Relaxed structures from a DFT study of MoCl3 adsorbed on Si-terminated tetragonal MoSi2(112)

They can include metastable forms and reference structures, such as a clean host or a free molecule. Learned potentials proposed many of the starting structures, and made any amorphous part.

A slab (Cl3Mo25Si60), relaxed in rev-vdW-DF2 with the first 48 atoms held:
88
Lattice="12.8556 0 0 -3.222 9.6417 0 0 0 25" pbc="T T F"
Si 3.178 3.18 6
Si 9.606 3.18 6
Si -0.039 6.394 6
Si 6.389 6.394 6
Si 3.172 9.608 6
Si 9.6 9.608 6
Si 5.609 2.397 6.673
Si 12.036 2.397 6.673
Si 2.392 5.611 6.673
Si 8.82 5.611 6.673
Si -0.825 8.825 6.673
Si 5.603 8.825 6.673
Mo 1.581 1.583 7.321
Mo 8.009 1.583 7.321
Mo 4.793 4.797 7.321
Mo 11.22 4.797 7.321
Mo 1.576 8.011 7.321
Mo 8.004 8.011 7.321
Si 3.982 0.769 7.968
Si 10.41 0.769 7.968
Si 0.765 3.983 7.968
Si 7.193 3.983 7.968
Si 3.977 7.197 7.968
Si 10.404 7.197 7.968
Si 3.196 3.199 8.641
Si 9.624 3.199 8.641
Si -0.02 6.413 8.641
Si 6.407 6.413 8.641
Si 3.191 9.627 8.641
Si 9.619 9.627 8.641
Mo 5.597 2.385 9.289
Mo 12.024 2.385 9.289
Mo 2.38 5.599 9.289
Mo 8.808 5.599 9.289
Mo -0.836 8.813 9.289
Mo 5.591 8.813 9.289
Si 1.57 1.571 9.937
Si 7.997 1.571 9.937
Si 4.781 4.785 9.937
Si 11.209 4.785 9.937
Si 1.564 7.999 9.937
Si 7.992 7.999 9.937
Si 4 0.787 10.609
Si 10.428 0.787 10.609
Si 0.784 4.001 10.609
Si 7.212 4.001 10.609
Si 3.995 7.215 10.609
Si 10.423 7.215 10.609
Mo 9.61 9.616 11.242
Mo 3.182 3.183 11.268
Mo 9.626 3.195 11.271
Mo -0.03 6.418 11.262
Mo 6.397 6.404 11.256
Mo 3.194 9.614 11.253
Si 5.61 2.388 11.845
Si 2.373 5.626 11.847
Si 8.817 5.62 11.841
Si 5.604 8.833 11.843
Si 12.038 2.4 11.853
Si -0.81 8.817 11.852
Si 1.587 1.58 12.564
Si 4.794 4.786 12.717
Si 8.015 8.002 12.728
Si 8.005 1.569 12.759
Si 11.24 4.776 12.766
Si 1.565 8.011 12.804
Mo 4.025 0.806 13.17
Mo 10.446 0.808 13.172
Mo 0.804 4.011 13.171
Mo 7.222 4.025 13.167
Mo -2.413 7.223 13.166
Mo 4.022 7.235 13.165
Si 9.625 3.148 13.866
Si -0.021 6.385 13.867
Si 6.422 6.369 13.854
Si 3.197 9.605 13.86
Si 9.624 9.608 13.85
Si 3.174 3.131 13.992
Si 5.69 2.413 14.31
Si 2.602 5.527 14.294
Si 8.998 5.558 14.305
Si 5.801 8.757 14.31
Si -0.686 2.333 14.444
Si -0.855 8.905 14.435
Mo 1.61 1.573 15.063
Cl -0.499 2.241 16.622
Cl 2.977 2.926 16.632
Cl -0.947 9.114 16.612

A slab (Cl3Mo25Si60), relaxed in rev-vdW-DF2 with the first 48 atoms held:
88
Lattice="12.8556 0 0 -3.222 9.6417 0 0 0 25" pbc="T T F"
Si 3.178 3.18 6
Si 9.606 3.18 6
Si -0.039 6.394 6
Si 6.389 6.394 6
Si 3.172 9.608 6
Si 9.6 9.608 6
Si 5.609 2.397 6.673
Si 12.036 2.397 6.673
Si 2.392 5.611 6.673
Si 8.82 5.611 6.673
Si -0.825 8.825 6.673
Si 5.603 8.825 6.673
Mo 1.581 1.583 7.321
Mo 8.009 1.583 7.321
Mo 4.793 4.797 7.321
Mo 11.22 4.797 7.321
Mo 1.576 8.011 7.321
Mo 8.004 8.011 7.321
Si 3.982 0.769 7.968
Si 10.41 0.769 7.968
Si 0.765 3.983 7.968
Si 7.193 3.983 7.968
Si 3.977 7.197 7.968
Si 10.404 7.197 7.968
Si 3.196 3.199 8.641
Si 9.624 3.199 8.641
Si -0.02 6.413 8.641
Si 6.407 6.413 8.641
Si 3.191 9.627 8.641
Si 9.619 9.627 8.641
Mo 5.597 2.385 9.289
Mo 12.024 2.385 9.289
Mo 2.38 5.599 9.289
Mo 8.808 5.599 9.289
Mo -0.836 8.813 9.289
Mo 5.591 8.813 9.289
Si 1.57 1.571 9.937
Si 7.997 1.571 9.937
Si 4.781 4.785 9.937
Si 11.209 4.785 9.937
Si 1.564 7.999 9.937
Si 7.992 7.999 9.937
Si 4 0.787 10.609
Si 10.428 0.787 10.609
Si 0.784 4.001 10.609
Si 7.212 4.001 10.609
Si 3.995 7.215 10.609
Si 10.423 7.215 10.609
Mo 9.615 3.188 11.242
Mo 3.199 3.186 11.253
Mo -0.034 6.397 11.267
Mo 6.408 6.409 11.271
Mo 3.18 9.618 11.256
Mo 9.609 9.632 11.262
Si 5.609 2.405 11.843
Si 2.392 5.602 11.845
Si -0.844 8.84 11.847
Si 5.6 8.834 11.841
Si 12.05 2.389 11.852
Si 8.821 5.613 11.853
Si 11.226 4.794 12.565
Si 8.02 1.575 12.728
Si 1.577 8.001 12.717
Si 1.57 1.583 12.805
Si 4.786 4.784 12.759
Si 8.022 7.989 12.767
Mo 4.027 0.809 13.165
Mo 10.447 0.794 13.166
Mo 0.807 4.019 13.169
Mo 7.229 4.023 13.171
Mo -2.412 7.225 13.171
Mo 4.002 7.24 13.167
Si 3.2 3.177 13.86
Si 9.628 3.182 13.851
Si 6.405 6.365 13.865
Si 3.202 9.586 13.853
Si 9.616 9.598 13.866
Si -0.044 6.344 13.994
Si 5.798 2.339 14.311
Si 2.468 5.631 14.311
Si -0.611 8.74 14.293
Si 5.771 8.779 14.306
Si 12.004 2.477 14.434
Si 8.951 5.55 14.443
Mo 11.247 4.787 15.063
Cl 11.912 2.685 16.611
Cl 9.129 5.459 16.62
Cl -0.25 6.138 16.64

A slab (Cl3Mo25Si60), relaxed in rev-vdW-DF2 with the first 48 atoms held:
88
Lattice="12.8556 0 0 -3.222 9.6417 0 0 0 25" pbc="T T F"
Si 3.178 3.18 6
Si 9.606 3.18 6
Si -0.039 6.394 6
Si 6.389 6.394 6
Si 3.172 9.608 6
Si 9.6 9.608 6
Si 5.609 2.397 6.673
Si 12.036 2.397 6.673
Si 2.392 5.611 6.673
Si 8.82 5.611 6.673
Si -0.825 8.825 6.673
Si 5.603 8.825 6.673
Mo 1.581 1.583 7.321
Mo 8.009 1.583 7.321
Mo 4.793 4.797 7.321
Mo 11.22 4.797 7.321
Mo 1.576 8.011 7.321
Mo 8.004 8.011 7.321
Si 3.982 0.769 7.968
Si 10.41 0.769 7.968
Si 0.765 3.983 7.968
Si 7.193 3.983 7.968
Si 3.977 7.197 7.968
Si 10.404 7.197 7.968
Si 3.196 3.199 8.641
Si 9.624 3.199 8.641
Si -0.02 6.413 8.641
Si 6.407 6.413 8.641
Si 3.191 9.627 8.641
Si 9.619 9.627 8.641
Mo 5.597 2.385 9.289
Mo 12.024 2.385 9.289
Mo 2.38 5.599 9.289
Mo 8.808 5.599 9.289
Mo -0.836 8.813 9.289
Mo 5.591 8.813 9.289
Si 1.57 1.571 9.937
Si 7.997 1.571 9.937
Si 4.781 4.785 9.937
Si 11.209 4.785 9.937
Si 1.564 7.999 9.937
Si 7.992 7.999 9.937
Si 4 0.787 10.609
Si 10.428 0.787 10.609
Si 0.784 4.001 10.609
Si 7.212 4.001 10.609
Si 3.995 7.215 10.609
Si 10.423 7.215 10.609
Mo 3.171 3.202 11.293
Mo 9.612 3.193 11.255
Mo -0.02 6.391 11.286
Mo 6.399 6.399 11.263
Mo 3.176 9.624 11.267
Mo 9.611 9.614 11.254
Si 12.025 2.385 11.849
Si 8.827 5.611 11.845
Si 5.631 8.834 11.833
Si 5.611 2.398 11.85
Si 2.393 5.624 11.885
Si -0.816 8.822 11.85
Si 1.566 1.571 12.716
Si 8 1.599 12.72
Si 4.779 4.807 12.736
Si 11.197 4.802 12.727
Si 8.002 8.019 12.742
Si 1.566 8.007 12.754
Mo 4.049 7.275 13.145
Mo 4.016 0.809 13.176
Mo 10.448 0.804 13.151
Mo 0.762 3.988 13.226
Mo 7.231 4.026 13.176
Mo -2.402 7.238 13.173
Si 12.818 0.025 13.845
Si 9.606 3.215 13.838
Si 6.375 0.017 13.861
Si 3.14 3.212 13.931
Si -0.023 6.393 13.924
Si 6.372 6.443 13.858
Si 5.562 2.556 14.324
Si 8.739 5.817 14.324
Si -0.846 8.941 14.333
Si 5.535 9.06 14.295
Si 11.947 2.514 14.457
Si 2.688 5.982 14.608
Mo 1.255 4.482 15.633
Cl 11.885 2.368 16.56
Cl 2.436 3.024 17.003
Cl -0.095 5.705 17.072
